Relaxed structures: Pt2BiSbAs2

In Pt2BiSbAs2, every Pt atom was replaced by Ni or Pd. Each began in the structure of Pt2BiSbAs2, and the atoms and the lattice relaxed within its symmetry.

Pt2BiSbAs2 (P21), relaxed in optPBE-vdW (VASP):
{"group": "P2_1", "cell": {"a": 6.422, "b": 6.422, "c": 6.422, "beta": 91.32}, "sites": [["As", "2a", 0.1238, 0.3765, 0.3763], ["As", "2a", 0.3675, 0.1209, 0.879], ["Bi", "2a", 0.3749, 0.6227, 0.6258], ["Pt", "2a", 0.2288, 0.0153, 0.5093], ["Pt", "2a", 0.2578, 0.4871, 0.0188], ["Sb", "2a", 0.1292, 0.8774, 0.1196]]}

Ni2BiSbAs2 (P21), relaxed in PBEsol (VASP):
{"group": "P2_1", "cell": {"a": 6.025, "b": 6.04, "c": 6.027, "beta": 91.94}, "sites": [["As", "2a", 0.1297, 0.3701, 0.6285], ["As", "2a", 0.3688, 0.6314, 0.1145], ["Bi", "2a", 0.3635, 0.8675, 0.6145], ["Ni", "2a", 0.0255, 0.5177, 0.2638], ["Ni", "2a", 0.4886, 0.4807, 0.7769], ["Sb", "2a", 0.1255, 0.1327, 0.1212]]}

Ni2BiSbAs2 (P21), relaxed in optPBE-vdW (VASP):
{"group": "P2_1", "cell": {"a": 6.169, "b": 6.182, "c": 6.169, "beta": 91.84}, "sites": [["As", "2a", 0.1289, 0.1285, 0.1287], ["As", "2a", 0.3841, 0.3696, 0.6298], ["Bi", "2a", 0.1156, 0.6313, 0.3644], ["Ni", "2a", 0.2375, 0.4828, 0.9749], ["Ni", "2a", 0.2769, 0.019, 0.4888], ["Sb", "2a", 0.3775, 0.8688, 0.8754]]}

Pd2BiSbAs2 (P21), relaxed in PBEsol (VASP):
{"group": "P2_1", "cell": {"a": 6.286, "b": 6.303, "c": 6.287, "beta": 92.47}, "sites": [["As", "2a", 0.1333, 0.1251, 0.1225], ["As", "2a", 0.3809, 0.3739, 0.6278], ["Bi", "2a", 0.1219, 0.6242, 0.3713], ["Pd", "2a", 0.2396, 0.4862, 0.9797], ["Pd", "2a", 0.272, 0.016, 0.4907], ["Sb", "2a", 0.3703, 0.8745, 0.8815]]}

Pd2BiSbAs2 (P21), relaxed in optPBE-vdW (VASP):
{"group": "P2_1", "cell": {"a": 6.427, "b": 6.444, "c": 6.432, "beta": 92.35}, "sites": [["As", "2a", 0.1337, 0.1238, 0.122], ["As", "2a", 0.3796, 0.3748, 0.6265], ["Bi", "2a", 0.1228, 0.6236, 0.3719], ["Pd", "2a", 0.2409, 0.4868, 0.9805], ["Pd", "2a", 0.2715, 0.0153, 0.4912], ["Sb", "2a", 0.3694, 0.8757, 0.882]]}

Ni2BiSbAs2 (P21), held on the lattice of Pt2BiSbAs2, relaxed in r2SCAN (VASP):
{"group": "P2_1", "cell": {"a": 6.327, "b": 6.327, "c": 6.327, "beta": 91.2}, "sites": [["As", "2a", 0.1188, 0.3708, 0.3727], ["As", "2a", 0.3696, 0.1245, 0.8732], ["Bi", "2a", 0.3781, 0.6279, 0.632], ["Ni", "2a", 0.2223, 0.019, 0.5104], ["Ni", "2a", 0.2585, 0.4839, 0.024], ["Sb", "2a", 0.1247, 0.874, 0.1212]]}

Ni2BiSbAs2 (P21), held on the lattice of Pt2BiSbAs2, relaxed in PBEsol (VASP):
{"group": "P2_1", "cell": {"a": 6.289, "b": 6.289, "c": 6.29, "beta": 91.38}, "sites": [["As", "2a", 0.1171, 0.3701, 0.3715], ["As", "2a", 0.3704, 0.1263, 0.8716], ["Bi", "2a", 0.3824, 0.6309, 0.6359], ["Ni", "2a", 0.2205, 0.0207, 0.5115], ["Ni", "2a", 0.2614, 0.4818, 0.027], ["Sb", "2a", 0.122, 0.8702, 0.1239]]}

Ni2BiSbAs2 (P21), held on the lattice of Pt2BiSbAs2, relaxed in optPBE-vdW (VASP):
{"group": "P2_1", "cell": {"a": 6.422, "b": 6.422, "c": 6.422, "beta": 91.32}, "sites": [["As", "2a", 0.1302, 0.1248, 0.1276], ["As", "2a", 0.3814, 0.3709, 0.6272], ["Bi", "2a", 0.1193, 0.6296, 0.3655], ["Ni", "2a", 0.2404, 0.4826, 0.9741], ["Ni", "2a", 0.2793, 0.0201, 0.4893], ["Sb", "2a", 0.3764, 0.872, 0.8776]]}
